Relaxed structures from a DFT study of an O vacancy near the interface of amorphous Al2O3 on amorphous In3GaZn2O8

They can include metastable forms and reference structures, such as a clean host or a free molecule. Learned potentials proposed many of the starting structures, and made any amorphous part.

A periodic cell (Al52Ga10In30O157Zn20, charge +1, net moment 1 μB), relaxed in r2SCAN:
269
Lattice="11 0 0 0 11 0 0 0 26.1985" pbc="T T T"
O 7.553 9.464 0.231
O 0.312 10.033 0.204
In 8.38 3.532 0.258
O 5.504 7.106 0.604
In 2.568 3.694 0.74
Zn 3.657 0.29 0.791
Zn 7.035 0.265 0.857
O 9.191 5.231 0.995
O 5.958 3.189 1.138
Ga 5.737 5.215 1.075
In 3.428 7.405 1.117
O 1.273 7.691 1.147
In 9.407 9.074 1.1
In 0.099 5.948 1.427
O 3.854 5.184 1.451
Zn 0.035 2.297 1.648
O 9.148 2.245 1.669
O 3.267 9.625 1.746
O 3.288 1.973 1.937
Zn 1.328 9.715 1.961
O 0.995 3.907 2.285
O 5.861 0.112 2.397
O 9.43 7.473 2.421
O 0.856 0.721 2.618
O 8.845 10.521 2.559
Zn 8.446 5.701 2.726
In 5.343 2.114 2.788
O 6.512 5.626 2.773
O 3.905 7.228 3.178
Ga 2.341 1.479 3.506
Zn 8.851 2.715 3.5
Zn 4.145 5.177 3.458
Ga 10.294 0.028 3.588
O 0.559 6.455 3.613
O 0.235 9.387 3.644
In 4.252 9.395 3.597
O 7.156 1.945 3.948
O 9.425 4.483 4.019
Ga 10.197 7.691 4.126
O 4.715 3.497 4.212
O 6.147 8.905 4.194
In 7.249 10.686 4.15
O 3.56 0.317 4.297
In 0.634 4.378 4.335
Zn 2.287 7.075 4.318
O 10.025 1.507 4.599
In 6.43 6.876 4.599
O 2.645 5.245 4.835
O 1.776 2.531 4.909
O 8.544 7.114 5.03
O 2.932 8.667 5.248
Zn 1.174 9.455 5.395
O 8.888 10.159 5.535
In 6.315 2.862 5.637
O 6.85 4.978 5.691
O 10.855 8.055 5.911
O 6.368 0.466 6.004
Zn 4.329 0.471 6.062
In 8.957 4.974 6.075
In 3.139 3.859 6.211
O 0.104 4.812 6.322
O 5.159 6.913 6.283
In 9.152 1.042 6.478
Zn 1.188 1.555 6.553
O 4.519 2.346 6.624
O 8.128 2.943 6.768
In 8.898 8.398 6.853
O 1.191 10.624 6.879
Zn 0.39 6.534 7.092
In 3.879 8.224 7.15
Zn 5.867 5.46 7.331
O 10.617 1.958 7.533
O 4.309 10.271 7.625
O 9.367 6.408 7.673
O 2.123 2.818 7.76
O 1.782 7.73 7.903
O 7.182 8.723 7.985
In 6.442 10.74 8.024
O 4.172 4.696 8.079
Ga 0.934 9.447 8.24
O 8.367 0.54 8.399
In 4.005 2.523 8.71
O 10.178 9.137 8.81
O 5.956 1.696 8.936
In 7.788 2.764 8.872
O 6.83 4.811 8.932
In 0.373 3.011 9.109
Zn 8.641 5.588 9.271
O 4.382 7.996 9.256
O 9.447 3.845 9.747
Zn 2.267 7.484 9.85
In 6.569 8.132 9.908
O 1.816 9.635 9.863
In 3.956 10.092 9.867
O 3.255 1.062 10.005
In 4.804 5.207 10.05
In 9.268 0.073 10.197
O 6.082 10.175 10.209
O 10.853 1.343 10.415
O 1.788 3.746 10.428
O 8.503 7.184 10.438
Ga 10.152 8.043 10.363
Zn 1.496 0.429 10.674
O 4.614 3.25 10.727
O 0.52 6.898 10.669
Zn 5.957 1.655 10.932
O 7.96 1.681 10.906
O 3.194 6.294 11.084
O 6.019 6.469 11.171
O 9.842 9.506 11.543
Ga 2.981 2.758 11.565
In 9.247 2.958 11.893
In 1.403 5.306 11.895
O 3.754 9.52 11.996
Zn 7.871 6.392 12.177
O 2.104 1.297 12.329
In 4.498 7.463 12.301
O 10.804 4.049 12.549
O 5.324 1.212 12.683
O 7.994 4.554 12.71
O 6.269 8.548 12.693
Zn 5.552 10.328 12.731
O 2.872 4.068 12.864
O 10.023 1.402 13.326
Ga 9.931 8.953 13.319
Ga 0.849 1.454 13.619
O 8.72 7.544 13.551
In 2.471 9.472 13.622
O 0.634 8.372 13.739
O 3.407 7.548 14.005
O 0.955 5.648 14.124
Ga 5.899 1.998 14.209
O 5.636 3.853 14.263
Al 7.424 4.193 14.323
Al 10.976 4.227 14.279
Zn 3.81 4.455 14.384
O 7.703 2.419 14.508
In 7.155 8.546 14.585
O 1.317 10.937 14.553
O 6.355 10.482 14.662
O 0.926 2.852 14.806
O 9.394 9.914 14.841
Al 0.773 7.116 14.983
In 9.176 1.082 15.234
O 9.546 4.45 15.351
O 7.296 5.644 15.436
O 3.117 9.425 15.71
Al 3.661 7.673 15.839
O 5.249 1.574 15.942
O 4.051 5.795 15.879
O 10.244 7.273 15.912
O 5.643 7.688 15.943
Al 8.956 6.049 16.059
Al 1.852 10.545 16.23
Al 6.148 0.07 16.286
O 3.017 3.56 16.281
O 1.953 6.964 16.252
Al 9.784 8.979 16.336
Al 5.747 5.868 16.415
Al 1.271 2.656 16.576
O 8.106 8.395 16.644
Al 2.394 5.247 16.662
O 7.836 0.4 16.782
O 2.123 1.145 16.847
O 10.418 2.051 16.79
Al 4.534 2.882 16.945
O 0.318 9.761 16.913
O 0.673 4.389 17.02
Al 9.771 3.678 17.22
O 5.7 4.207 17.256
O 5.524 9.859 17.402
Al 6.537 8.282 17.497
O 8.9 5.275 17.689
O 8.033 2.956 17.75
O 3.889 7.778 17.888
O 6.594 6.424 18.001
Al 7.232 4.495 18.131
O 2.618 10.294 18.237
Al 7.897 1.296 18.296
Al 4.102 9.436 18.344
O 4.195 2.06 18.446
O 2.554 5.359 18.419
Al 0.856 9.699 18.646
Al 2.542 1.163 18.7
O 1.43 2.623 18.673
Al 2.696 7.01 18.939
Al 1.083 4.441 18.974
O 6.457 0.678 19.145
O 10.212 3.577 19.096
O 1.314 8.069 19.131
O 10.115 9.191 19.197
O 9.284 0.937 19.323
Al 10.847 1.883 19.341
O 6.811 8.583 19.257
O 0.795 0.286 19.506
O 0.031 5.865 19.45
Al 9.413 5.114 19.743
Al 7.179 6.864 19.724
Al 10.628 7.567 19.815
Al 5.059 1.624 19.949
O 7.506 4.784 19.895
O 8.907 6.852 20.106
O 4.514 9.443 20.148
Al 9.467 10.436 20.247
Al 6.359 10.072 20.255
O 3.332 1.002 20.434
O 3.349 6.809 20.576
O 1.708 4.358 20.77
O 5.881 2.936 20.928
O 5.866 6.431 20.871
O 0.253 1.981 21.124
O 7.955 10.223 21.057
Al 6.091 4.699 21.314
Al 4.744 7.801 21.314
O 5.587 0.465 21.381
Al 0.947 0.362 21.489
O 0.051 7.767 21.54
O 2.063 9.941 21.52
Al 3.776 10.588 21.469
Al 2.786 5.475 21.62
O 10.084 4.545 21.674
O 10.409 10.507 21.726
Al 0.614 3.485 21.817
O 6.085 8.819 21.98
O 4.179 4.53 22.214
Al 6.448 1.832 22.27
Al 10.903 6.186 22.335
Al 1.688 8.312 22.341
O 3.538 8.285 22.608
Al 7.489 9.562 22.617
O 8.134 2.325 22.745
O 1.655 6.363 22.681
O 7.166 4.891 22.799
Al 8.818 4.176 23.022
O 1.14 0.672 23.345
O 4.009 10.943 23.277
O 1.166 3.646 23.431
O 8.891 8.862 23.425
Al 10.342 9.91 23.352
Al 3.974 3.381 23.549
O 9.646 6.03 23.537
O 7.042 0.038 23.61
O 5.535 2.472 23.665
O 0.734 8.905 23.843
Al 2.744 0.946 23.945
O 4.924 6.414 24.008
Al 8.402 1.255 24.176
Al 6.463 5.743 24.231
Al 4.076 7.886 24.227
Al 9.11 7.394 24.446
Al 5.398 10.771 24.376
O 9.852 0.262 24.465
O 9.522 3.558 24.552
O 5.314 9.074 24.849
Al 0.281 3.687 24.927
O 7.448 7.092 24.874
Al 0.554 0.532 25.297
O 3.926 3.343 25.326
O 2.741 7.98 25.344
O 6.552 4.547 25.529
O 2.363 0.458 25.555
O 7.496 1.797 25.601
Al 5.682 2.62 25.578
Al 0.966 8.396 25.622
O 10.212 7.757 25.739
O 5.199 0.783 25.812
O 0.458 2.203 25.91
Al 6.479 8.206 25.88
O 1.042 4.877 25.98

A periodic cell (Al52Ga10In30O157Zn20, charge +2), relaxed in r2SCAN:
269
Lattice="11 0 0 0 11 0 0 0 26.1985" pbc="T T T"
O 0.244 10.003 0.233
O 7.63 9.394 0.27
In 8.556 3.326 0.353
O 5.373 7.115 0.46
In 2.423 3.518 0.706
Zn 3.693 0.173 0.816
O 6.198 3.296 0.835
Ga 5.575 5.251 0.9
O 9.121 5.126 0.96
In 3.333 7.373 1.099
O 1.213 7.659 1.112
In 9.476 8.93 1.105
Zn 7.637 0.237 1.176
O 3.752 5.039 1.337
In 0.053 5.89 1.424
O 9.12 1.916 1.708
Zn 0.052 2.006 1.689
O 3.259 9.539 1.774
O 3.352 1.915 1.895
Zn 1.306 9.739 1.962
O 6.011 0.164 2.263
O 0.891 3.716 2.261
O 9.448 7.302 2.381
In 5.48 2.136 2.597
O 6.417 5.611 2.615
O 8.857 10.368 2.598
O 0.921 0.595 2.724
Zn 8.348 5.596 2.692
O 3.868 7.109 3.127
Zn 4.155 5.088 3.382
Ga 2.429 1.419 3.522
Zn 8.926 2.622 3.538
O 0.573 6.33 3.571
O 0.212 9.246 3.632
In 4.178 9.27 3.642
Ga 10.206 10.825 3.813
O 7.196 1.916 3.911
O 4.803 3.415 4.024
O 9.398 4.426 3.972
Ga 10.204 7.554 4.104
O 6.12 8.859 4.117
In 7.173 10.661 4.162
O 3.632 0.235 4.29
In 0.647 4.255 4.301
Zn 2.28 6.95 4.325
O 10.096 1.463 4.613
In 6.416 6.832 4.56
O 2.68 5.125 4.777
O 1.83 2.467 4.917
O 8.529 7.081 4.989
O 2.896 8.556 5.238
Zn 1.158 9.359 5.4
O 8.961 10.177 5.426
In 6.287 2.855 5.563
O 6.836 4.959 5.627
O 10.842 7.96 5.883
O 6.395 0.462 6.001
Zn 4.338 0.489 6.068
In 8.959 4.913 6.055
O 5.135 6.879 6.232
In 3.042 3.891 6.321
O 0.135 4.783 6.26
In 9.15 1.055 6.492
Zn 1.174 1.518 6.557
O 4.501 2.388 6.574
O 8.09 2.935 6.737
In 8.928 8.344 6.841
O 1.118 10.584 6.838
Zn 0.39 6.481 7.113
In 3.883 8.191 7.15
Zn 5.856 5.438 7.298
O 10.604 2.05 7.484
O 9.366 6.331 7.638
O 4.316 10.248 7.587
O 2.119 2.745 7.805
O 1.784 7.702 7.882
O 7.189 8.703 7.896
In 6.452 10.726 8.024
O 4.145 4.703 8.074
Ga 0.93 9.425 8.235
O 8.383 0.53 8.397
In 4.02 2.501 8.716
O 10.175 9.066 8.745
O 5.965 1.689 8.925
In 7.779 2.776 8.865
O 6.813 4.822 8.901
In 0.36 2.976 9.154
O 4.413 7.968 9.218
Zn 8.643 5.568 9.277
O 9.429 3.827 9.758
In 6.578 8.099 9.84
O 1.834 9.606 9.838
Zn 2.233 7.494 9.854
In 3.984 10.058 9.865
O 3.302 1.017 9.995
In 4.773 5.235 10.054
O 6.122 10.137 10.148
In 9.234 0.102 10.244
O 10.898 1.264 10.35
Ga 10.136 8.046 10.347
O 1.791 3.76 10.432
O 8.49 7.182 10.402
O 0.49 6.883 10.633
Zn 1.551 0.411 10.69
O 4.601 3.265 10.707
Zn 5.94 1.68 10.937
O 7.949 1.708 10.917
O 3.183 6.336 11.081
O 6.004 6.497 11.162
O 9.834 9.513 11.515
Ga 2.982 2.807 11.6
In 1.394 5.335 11.894
In 9.186 3.001 11.968
O 3.757 9.551 11.995
Zn 7.847 6.47 12.185
O 2.109 1.331 12.332
In 4.498 7.49 12.324
O 10.806 4.051 12.538
O 5.308 1.248 12.683
O 7.974 4.626 12.704
O 6.262 8.578 12.717
Zn 5.532 10.359 12.775
O 2.901 4.136 12.867
O 10.039 1.436 13.334
Ga 9.951 9.003 13.316
O 8.727 7.606 13.532
Ga 0.866 1.492 13.648
O 0.658 8.434 13.71
In 2.491 9.542 13.659
O 3.411 7.608 14.022
O 0.944 5.716 14.064
Ga 5.899 2.049 14.204
O 5.625 3.902 14.247
Al 0.004 4.273 14.265
Al 7.397 4.254 14.314
Zn 3.795 4.489 14.437
O 7.717 2.476 14.45
In 7.181 8.618 14.592
O 6.375 10.563 14.649
O 1.331 10.993 14.606
O 0.977 2.917 14.8
O 9.425 9.974 14.835
Al 0.798 7.17 14.956
In 9.187 1.147 15.252
O 9.582 4.496 15.331
O 7.306 5.697 15.43
O 3.133 9.487 15.731
O 5.264 1.655 15.95
O 4.072 5.871 15.913
O 10.254 7.33 15.864
Al 3.671 7.739 15.862
O 5.657 7.76 15.947
Al 8.985 6.092 16.021
O 1.963 7.027 16.238
Al 6.158 0.149 16.277
O 3.052 3.642 16.311
Al 9.814 9.028 16.327
Al 1.869 10.598 16.307
Al 5.768 5.949 16.439
Al 1.319 2.736 16.579
O 8.122 8.486 16.635
Al 2.433 5.344 16.72
O 7.843 0.465 16.78
O 10.471 2.12 16.794
O 2.143 1.222 16.878
Al 4.553 2.938 16.992
O 0.724 4.471 17.016
O 0.327 9.775 16.981
Al 9.807 3.748 17.204
O 5.726 4.276 17.271
O 5.52 9.947 17.369
Al 6.539 8.392 17.472
O 8.923 5.339 17.644
O 8.077 3.005 17.672
O 3.917 7.857 17.948
O 6.633 6.51 18.01
Al 7.296 4.546 18.074
O 2.602 10.346 18.224
Al 7.899 1.371 18.294
Al 4.12 9.54 18.361
O 4.193 2.114 18.489
O 2.586 5.466 18.479
O 1.464 2.727 18.712
Al 0.894 9.729 18.734
Al 2.529 1.229 18.754
Al 1.088 4.549 18.962
O 10.241 3.651 19.069
Al 2.812 7.084 19.097
O 6.463 0.803 19.172
O 6.826 8.729 19.217
O 9.297 1 19.302
Al 10.859 1.948 19.288
O 1.415 8.134 19.347
O 10.192 9.227 19.333
O 0.016 5.951 19.386
O 0.808 0.38 19.5
Al 7.209 7.062 19.675
O 7.613 4.69 19.834
Al 9.434 5.176 19.765
Al 10.655 7.59 19.945
Al 5.023 1.676 20.011
O 8.891 6.912 20.105
O 4.526 9.723 20.089
Al 6.33 10.182 20.254
Al 9.505 10.534 20.269
O 3.296 1.091 20.522
O 3.486 6.805 20.737
O 1.641 4.537 20.831
O 6.019 6.434 20.852
O 5.83 3.046 20.987
O 7.975 10.294 21.042
O 0.196 2.067 21.114
Al 6.389 4.725 21.141
O 5.633 0.574 21.445
O 1.948 10.059 21.539
Al 3.702 10.587 21.528
Al 0.963 0.531 21.586
O 9.926 4.61 21.569
Al 0.455 3.613 21.702
Al 4.87 7.617 21.667
O 0.043 7.666 21.702
Al 2.808 5.502 21.761
O 10.412 10.629 21.79
O 6.101 8.891 21.919
Al 6.438 1.94 22.28
Al 1.678 8.415 22.332
O 4.052 4.536 22.482
Al 0.1 6.058 22.61
O 3.539 8.671 22.565
Al 7.499 9.607 22.568
O 8.142 2.349 22.723
O 7.169 4.915 22.797
O 1.834 6.558 22.841
Al 8.84 4.242 23.034
O 3.992 0.21 23.323
O 0.699 4.202 23.312
Al 10.287 9.823 23.309
O 1.289 1.049 23.398
O 5.001 6.877 23.381
O 8.836 8.803 23.404
O 7.085 0.023 23.635
O 9.623 5.954 23.602
O 5.653 2.505 23.822
O 0.759 9.042 23.873
Al 4.397 3.808 23.973
Al 6.29 5.91 23.999
Al 8.484 1.221 24.076
Al 2.838 1.195 24.227
Al 4.005 8.116 24.165
Al 5.404 10.805 24.311
O 9.912 0.223 24.4
Al 9.035 7.34 24.432
O 9.434 3.49 24.591
O 3.231 2.861 24.898
Al 0.199 3.708 24.91
O 7.359 7.022 24.892
O 5.306 9.14 24.863
O 5.454 4.794 25.091
Al 0.567 0.49 25.227
O 2.724 7.978 25.321
O 2.317 0.304 25.634
O 7.675 1.636 25.611
Al 5.996 2.244 25.57
Al 0.94 8.409 25.603
O 10.208 7.7 25.665
O 5.133 0.75 25.781
O 0.422 2.184 25.891
Al 6.461 8.252 25.896
O 0.987 4.841 26.001

A periodic cell (Al52Ga10In30O157Zn20, charge +2), relaxed in r2SCAN:
269
Lattice="11 0 0 0 11 0 0 0 26.1985" pbc="T T T"
In 8.216 3.444 0.345
O 7.61 9.492 0.274
O 0.205 10.019 0.407
Zn 3.425 0.26 0.599
O 5.503 7.136 0.594
In 2.531 3.687 0.723
O 5.881 3.115 1.064
O 9.306 5.006 1.067
Ga 5.719 5.23 1.083
In 9.412 8.969 1.135
Zn 7.481 0.346 1.162
In 3.429 7.399 1.162
O 1.275 7.695 1.177
O 3.833 5.192 1.448
In 0.137 5.908 1.488
O 9.029 2.053 1.672
O 3.219 9.64 1.704
O 3.195 1.897 1.828
Zn 10.929 2.329 1.792
Zn 1.313 9.674 2.106
O 0.995 3.874 2.322
O 5.942 0.043 2.388
O 9.481 7.348 2.387
O 8.823 10.451 2.586
O 0.798 0.696 2.68
In 5.281 1.996 2.729
Zn 8.451 5.609 2.716
O 6.526 5.605 2.751
O 3.935 7.233 3.193
Ga 2.315 1.48 3.487
Zn 8.813 2.684 3.53
Zn 4.124 5.125 3.453
In 4.278 9.431 3.544
O 0.595 6.431 3.639
O 0.181 9.33 3.682
Ga 10.223 10.957 3.708
O 7.117 1.924 3.919
O 9.429 4.437 4.038
O 4.699 3.428 4.108
Ga 10.195 7.621 4.145
O 3.636 0.378 4.223
O 6.127 8.886 4.233
In 7.212 10.666 4.205
In 0.642 4.357 4.375
Zn 2.332 7.067 4.36
O 10.005 1.518 4.607
In 6.407 6.856 4.593
O 2.667 5.228 4.843
O 1.775 2.518 4.913
O 8.534 7.107 5.005
O 2.933 8.715 5.21
Zn 1.152 9.409 5.433
O 8.937 10.18 5.486
In 6.273 2.876 5.583
O 6.829 4.977 5.668
O 10.838 8.015 5.924
Zn 4.319 0.494 6.046
O 6.369 0.473 6.018
In 8.944 4.935 6.098
In 3.086 3.886 6.285
O 0.113 4.809 6.342
O 5.104 6.879 6.258
In 9.132 1.06 6.496
Zn 1.162 1.552 6.56
O 4.497 2.373 6.601
O 8.078 2.944 6.753
In 8.899 8.385 6.856
O 1.122 10.627 6.874
Zn 0.375 6.523 7.134
In 3.883 8.243 7.128
Zn 5.841 5.452 7.324
O 10.586 2.041 7.497
O 4.289 10.288 7.599
O 9.339 6.38 7.664
O 2.108 2.781 7.784
O 1.784 7.739 7.879
O 7.159 8.716 7.937
In 6.428 10.739 8.03
O 4.144 4.691 8.087
Ga 0.917 9.447 8.247
O 8.363 0.533 8.401
In 3.999 2.502 8.714
O 10.16 9.102 8.775
O 5.945 1.691 8.93
In 7.765 2.77 8.869
O 6.806 4.812 8.918
In 0.35 3.003 9.13
O 4.377 8.004 9.228
Zn 8.619 5.581 9.281
O 9.419 3.84 9.752
Zn 2.256 7.483 9.834
In 6.553 8.121 9.876
O 1.805 9.622 9.86
In 3.948 10.079 9.866
O 3.255 1.041 10.007
In 4.783 5.199 10.057
In 9.234 0.083 10.225
O 6.082 10.163 10.181
Ga 10.136 8.037 10.347
O 10.852 1.312 10.379
O 1.778 3.741 10.428
O 8.482 7.19 10.418
O 0.502 6.884 10.631
Zn 1.495 0.419 10.676
O 4.598 3.242 10.722
Zn 5.939 1.652 10.93
O 7.94 1.69 10.908
O 3.179 6.302 11.07
O 5.998 6.475 11.152
O 9.837 9.503 11.522
Ga 2.968 2.761 11.576
In 9.203 2.984 11.913
In 1.392 5.312 11.885
O 3.74 9.513 11.99
Zn 7.842 6.42 12.169
O 2.089 1.296 12.328
In 4.484 7.458 12.303
O 10.784 4.066 12.533
O 5.29 1.212 12.67
O 7.948 4.574 12.68
O 6.25 8.547 12.681
Zn 5.522 10.327 12.742
O 2.865 4.082 12.858
O 10.004 1.418 13.316
Ga 9.925 8.96 13.303
O 8.706 7.56 13.533
Ga 0.83 1.444 13.617
In 2.451 9.468 13.61
O 0.625 8.361 13.715
O 3.381 7.531 14.003
O 0.97 5.645 14.119
Ga 5.872 2.018 14.182
O 5.6 3.87 14.258
Al 7.385 4.217 14.298
Al 10.978 4.232 14.263
Zn 3.774 4.497 14.392
O 7.68 2.44 14.467
O 1.282 10.921 14.547
In 7.135 8.55 14.571
O 6.329 10.484 14.643
O 0.906 2.845 14.799
O 9.393 9.944 14.809
Al 0.775 7.114 14.973
In 9.156 1.117 15.227
O 9.531 4.451 15.301
O 7.27 5.69 15.377
O 3.1 9.422 15.688
Al 3.646 7.676 15.836
O 5.236 1.596 15.916
O 4.035 5.814 15.908
O 10.223 7.284 15.859
O 5.623 7.721 15.94
Al 8.944 6.05 15.987
Al 1.836 10.536 16.223
Al 6.123 0.087 16.258
O 3.012 3.58 16.279
O 1.93 6.975 16.28
Al 9.768 8.981 16.281
Al 5.747 5.907 16.411
Al 1.271 2.682 16.564
O 8.092 8.456 16.62
Al 2.362 5.251 16.697
O 7.805 0.436 16.754
O 2.116 1.152 16.803
O 10.418 2.076 16.837
Al 4.559 2.932 16.907
O 0.289 9.733 16.917
O 0.666 4.415 16.993
Al 9.784 3.746 17.212
O 5.728 4.247 17.238
O 5.512 9.89 17.402
Al 6.542 8.322 17.487
O 8.876 5.314 17.606
O 8.033 2.973 17.764
O 3.873 7.789 17.895
O 6.593 6.483 17.99
Al 7.269 4.534 18.113
O 2.607 10.282 18.189
Al 7.891 1.31 18.275
Al 4.098 9.447 18.338
O 4.22 2.096 18.402
O 2.525 5.342 18.47
Al 2.571 1.177 18.608
O 1.44 2.629 18.637
Al 0.826 9.652 18.632
Al 2.676 7.014 18.929
O 10.213 3.639 19.051
Al 1.068 4.404 19.073
O 6.469 0.689 19.167
Al 10.798 1.923 19.217
O 9.289 0.908 19.264
O 1.336 8.089 19.257
O 6.843 8.637 19.252
O 10.167 9.175 19.344
O 0.818 0.275 19.43
O 0.107 5.838 19.631
Al 7.226 6.904 19.694
Al 5.084 1.68 19.905
O 7.491 4.837 19.88
Al 9.446 5.099 19.936
Al 10.658 7.538 20.012
O 8.933 6.879 20.104
O 4.516 9.469 20.159
O 3.334 0.988 20.339
Al 6.418 10.106 20.26
Al 9.511 10.486 20.288
O 3.35 6.838 20.559
O 5.88 2.989 20.904
O 1.804 4.167 20.911
O 5.912 6.506 20.871
O 0.146 2.012 20.973
O 8.001 10.29 21.104
Al 1.044 0.439 21.231
Al 6.137 4.76 21.261
Al 4.77 7.849 21.265
O 5.574 0.549 21.407
Al 3.896 10.694 21.439
Al 2.856 5.438 21.544
O 9.823 4.607 21.634
O 10.552 10.566 21.74
O 0.107 7.598 21.771
O 2.157 10.003 21.766
Al 1.123 2.938 22.036
O 6.103 8.883 21.961
O 4.304 4.634 22.145
Al 6.366 1.946 22.305
Al 1.765 8.115 22.362
Al 0.064 5.705 22.533
Al 7.51 9.597 22.64
O 1.702 1.325 22.731
O 8.082 2.284 22.711
O 1.813 6.247 22.748
O 3.62 8.091 22.682
O 7.163 4.901 22.839
Al 8.798 4.056 22.988
Al 10.371 9.909 23.324
O 4.028 10.795 23.263
O 0.667 3.947 23.373
O 8.962 8.856 23.367
Al 2.308 10.877 23.588
O 5.579 2.709 23.737
O 7.041 10.997 23.685
Al 4.473 4.182 23.84
O 9.736 5.843 23.75
O 0.974 9.239 23.875
Al 8.435 1.358 24.221
O 4.909 6.008 24.225
Al 6.668 5.771 24.315
Al 4.126 7.652 24.294
O 9.988 0.33 24.427
Al 9.2 7.363 24.362
Al 5.382 10.646 24.376
O 9.349 3.294 24.602
O 7.501 7.216 24.825
O 5.328 8.922 24.817
Al 0.081 3.724 25.015
O 2.072 0.205 25.287
O 3.903 3.434 25.329
O 2.748 7.885 25.343
Al 0.374 0.533 25.645
Al 5.524 2.387 25.592
O 10.306 7.835 25.61
O 4.977 0.689 25.723
O 7.408 1.678 25.652
O 6.728 4.736 25.703
Al 1.017 8.44 25.69
Al 6.529 8.254 25.94
O 0.437 2.244 26.024
O 1.001 4.874 25.993
